Relaxed structures: I4/mmm Bi2O2Se(101) on R-3 SbI3(0001)

4 cells of Bi2O2Se(101) on 2 of SbI3(0001), with [010] along [1-210]; the film is strained by +0.4% and −4.3% in the plane and +2.1% along its normal. The learned potential PET-MAD placed the film on the substrate, for up to three pairs of terminations. DFT then relaxed up to 6 Å on each side of the interface, with the rest of the substrate held and the rest of the film rigid, and the same atoms of each slab alone.

The interface (48 Bi, 36 I, 48 O, 12 Sb and 24 Se atoms), relaxed in r2SCAN+rVV10:
168
Lattice="7.4315 0 0 0 12.8717 0 0 0 56" pbc="T T F"
I 1.218 2.159 7.249
I 4.981 4.308 7.247
I 1.244 6.409 7.249
I 4.934 8.595 7.249
I 1.265 10.744 7.247
I 4.96 12.845 7.249
Sb 0.005 0.001 9.029
Sb 0.004 4.295 8.99
Sb 3.721 6.437 9.029
Sb 3.72 10.731 8.99
I 6.226 2.13 10.774
I 2.479 4.321 10.772
I 6.17 6.42 10.778
I 2.51 8.566 10.774
I 6.195 10.757 10.772
I 2.454 12.856 10.778
I 4.919 0.023 14.113
I 1.276 2.164 14.113
I 4.952 4.249 14.113
I 1.203 6.458 14.113
I 4.992 8.6 14.113
I 1.237 10.685 14.113
Sb 3.716 2.145 15.856
Sb 0 4.291 15.917
Sb 0 8.581 15.856
Sb 3.716 10.726 15.917
I 6.195 2.187 17.66
I 2.44 4.271 17.66
I 6.228 6.413 17.66
I 2.479 8.623 17.66
I 6.156 10.707 17.66
I 2.512 12.849 17.66
I 4.898 4.298 20.923
I 1.302 6.485 20.933
I 4.984 8.55 20.946
I 1.18 10.792 20.929
I 4.987 0.037 21.033
I 1.24 2.137 21.046
Sb 3.728 6.422 22.68
Sb 0.012 8.634 22.734
Sb 3.713 2.197 22.814
Sb 7.429 12.864 22.765
I 6.327 6.324 24.31
I 2.58 8.734 24.334
I 2.554 0.013 24.488
I 6.24 2.177 24.531
I 2.64 4.318 24.66
I 6.374 10.681 24.67
Bi 0.693 0.933 27.66
Bi 4.409 0.936 27.661
Bi 2.553 7.353 27.683
Bi 6.269 7.402 27.697
O 6.265 12.49 27.828
O 0.683 6.068 27.853
O 4.428 6.075 27.86
O 2.546 12.491 27.854
Se 2.547 2.874 28.768
Se 6.264 2.865 28.78
Se 0.713 9.325 28.802
Se 4.399 9.333 28.787
O 0.686 0.113 29.681
O 4.413 0.112 29.68
O 2.553 6.534 29.701
O 6.272 6.553 29.705
Bi 0.693 5.301 29.922
Bi 4.419 5.304 29.926
Bi 2.549 11.735 29.908
Bi 6.265 11.733 29.896
Bi 0.693 1.853 31.341
Bi 4.412 1.853 31.342
Bi 2.553 8.299 31.348
Bi 6.271 8.301 31.353
O 2.551 0.526 31.629
O 6.267 0.522 31.631
O 0.696 6.961 31.633
O 4.413 6.96 31.631
Se 2.552 4.045 32.589
Se 6.268 4.041 32.592
Se 0.696 10.474 32.601
Se 4.412 10.476 32.6
O 0.696 1.171 33.496
O 4.411 1.171 33.496
O 2.553 7.607 33.496
O 6.269 7.607 33.496
Bi 0.696 6.347 33.89
Bi 4.411 6.347 33.89
Bi 2.554 12.783 33.89
Bi 6.269 12.783 33.89
Bi 0.695 2.942 35.024
Bi 4.411 2.942 35.024
Bi 2.553 9.378 35.024
Bi 6.269 9.378 35.024
O 2.553 1.681 35.417
O 6.269 1.681 35.417
O 0.695 8.117 35.417
O 4.411 8.117 35.417
Se 2.552 5.232 36.347
Se 6.268 5.232 36.347
Se 0.694 11.668 36.347
Se 4.41 11.668 36.347
O 0.696 2.352 37.277
O 4.411 2.352 37.277
O 2.553 8.787 37.277
O 6.269 8.787 37.277
Bi 2.554 1.092 37.671
Bi 6.269 1.092 37.671
Bi 0.696 7.528 37.671
Bi 4.411 7.528 37.671
Bi 0.695 4.122 38.805
Bi 4.411 4.122 38.805
Bi 2.553 10.558 38.805
Bi 6.269 10.558 38.805
O 2.553 2.862 39.198
O 6.269 2.862 39.198
O 0.695 9.297 39.198
O 4.411 9.297 39.198
Se 2.552 6.413 40.128
Se 6.268 6.413 40.128
Se 0.694 12.849 40.128
Se 4.41 12.849 40.128
O 0.696 3.532 41.058
O 4.411 3.532 41.058
O 2.553 9.968 41.058
O 6.269 9.968 41.058
Bi 2.554 2.272 41.452
Bi 6.269 2.272 41.452
Bi 0.696 8.708 41.452
Bi 4.411 8.708 41.452
Bi 0.695 5.303 42.585
Bi 4.411 5.303 42.585
Bi 2.553 11.739 42.585
Bi 6.269 11.739 42.585
O 2.553 4.042 42.979
O 6.269 4.042 42.979
O 0.695 10.478 42.979
O 4.411 10.478 42.979
Se 0.694 1.158 43.909
Se 4.41 1.158 43.909
Se 2.552 7.594 43.909
Se 6.268 7.594 43.909
O 0.696 4.696 44.838
O 4.412 4.696 44.838
O 2.554 11.131 44.838
O 6.27 11.131 44.838
Bi 2.555 3.352 45.145
Bi 6.271 3.352 45.145
Bi 0.697 9.788 45.145
Bi 4.413 9.788 45.145
Bi 0.696 6.367 46.542
Bi 4.411 6.367 46.542
Bi 2.553 12.803 46.542
Bi 6.269 12.803 46.542
O 2.553 5.099 46.784
O 6.269 5.099 46.784
O 0.695 11.535 46.784
O 4.411 11.535 46.784
Se 0.695 2.319 47.628
Se 4.41 2.319 47.628
Se 2.553 8.755 47.628
Se 6.268 8.755 47.628
O 0.694 5.576 48.617
O 4.41 5.576 48.617
O 2.552 12.011 48.617
O 6.268 12.011 48.617
Bi 2.551 4.281 48.793
Bi 6.267 4.281 48.793
Bi 0.693 10.717 48.793
Bi 4.409 10.717 48.793

The strained slab of I4/mmm Bi2O2Se(101) alone (48 Bi, 48 O and 24 Se atoms), relaxed in r2SCAN+rVV10:
120
Lattice="7.4315 0 0 0 12.8717 0 0 0 34.56" pbc="T T F"
Bi 0.702 0.95 6.706
Bi 4.418 0.95 6.706
Bi 2.56 7.385 6.707
Bi 6.275 7.385 6.706
O 0.701 6.085 6.892
O 4.418 6.085 6.892
O 2.559 12.521 6.893
O 6.275 12.521 6.892
Se 2.559 2.865 7.848
Se 6.275 2.865 7.848
Se 0.702 9.301 7.848
Se 4.417 9.301 7.848
O 0.702 0.121 8.716
O 4.418 0.121 8.716
O 2.56 6.557 8.717
O 6.276 6.557 8.716
Bi 0.702 5.318 8.953
Bi 4.418 5.318 8.953
Bi 2.56 11.754 8.953
Bi 6.276 11.754 8.952
Bi 0.703 1.867 10.388
Bi 4.418 1.867 10.388
Bi 2.56 8.304 10.389
Bi 6.276 8.303 10.389
O 2.56 0.522 10.667
O 6.276 0.522 10.667
O 0.702 6.958 10.667
O 4.418 6.958 10.667
Se 2.56 4.041 11.635
Se 6.276 4.041 11.635
Se 0.702 10.476 11.635
Se 4.418 10.476 11.635
O 0.703 1.166 12.536
O 4.418 1.166 12.536
O 2.56 7.602 12.536
O 6.276 7.602 12.536
Bi 0.703 6.342 12.93
Bi 4.418 6.342 12.93
Bi 2.561 12.778 12.93
Bi 6.276 12.778 12.93
Bi 0.702 2.937 14.063
Bi 4.418 2.937 14.063
Bi 2.56 9.373 14.063
Bi 6.276 9.373 14.063
O 2.56 1.676 14.457
O 6.276 1.676 14.457
O 0.702 8.112 14.457
O 4.418 8.112 14.457
Se 2.559 5.228 15.387
Se 6.275 5.228 15.387
Se 0.701 11.664 15.387
Se 4.417 11.664 15.387
O 0.703 2.347 16.316
O 4.418 2.347 16.316
O 2.56 8.783 16.316
O 6.276 8.783 16.316
Bi 2.561 1.087 16.71
Bi 6.276 1.087 16.71
Bi 0.703 7.523 16.71
Bi 4.418 7.523 16.71
Bi 0.702 4.118 17.844
Bi 4.418 4.118 17.844
Bi 2.56 10.554 17.844
Bi 6.276 10.554 17.844
O 2.56 2.857 18.238
O 6.276 2.857 18.238
O 0.702 9.293 18.238
O 4.418 9.293 18.238
Se 2.559 6.408 19.167
Se 6.275 6.408 19.167
Se 0.701 12.844 19.167
Se 4.417 12.844 19.167
O 0.703 3.527 20.097
O 4.418 3.527 20.097
O 2.56 9.963 20.097
O 6.276 9.963 20.097
Bi 2.561 2.268 20.491
Bi 6.276 2.268 20.491
Bi 0.703 8.704 20.491
Bi 4.418 8.704 20.491
Bi 0.702 5.298 21.625
Bi 4.418 5.298 21.625
Bi 2.56 11.734 21.625
Bi 6.276 11.734 21.625
O 2.56 4.037 22.018
O 6.276 4.037 22.018
O 0.702 10.473 22.018
O 4.418 10.473 22.018
Se 0.701 1.153 22.948
Se 4.417 1.153 22.948
Se 2.559 7.589 22.948
Se 6.275 7.589 22.948
O 0.703 4.691 23.878
O 4.419 4.691 23.878
O 2.561 11.127 23.878
O 6.277 11.127 23.878
Bi 2.562 3.347 24.185
Bi 6.278 3.347 24.185
Bi 0.704 9.783 24.185
Bi 4.42 9.783 24.185
Bi 0.703 6.362 25.581
Bi 4.418 6.362 25.581
Bi 2.56 12.798 25.581
Bi 6.276 12.798 25.581
O 2.56 5.095 25.824
O 6.276 5.095 25.824
O 0.702 11.53 25.824
O 4.418 11.53 25.824
Se 0.702 2.315 26.667
Se 4.417 2.315 26.667
Se 2.559 8.751 26.667
Se 6.275 8.751 26.667
O 0.701 5.571 27.656
O 4.417 5.571 27.656
O 2.559 12.007 27.656
O 6.275 12.007 27.656
Bi 2.558 4.277 27.832
Bi 6.274 4.277 27.832
Bi 0.7 10.712 27.832
Bi 4.416 10.712 27.832
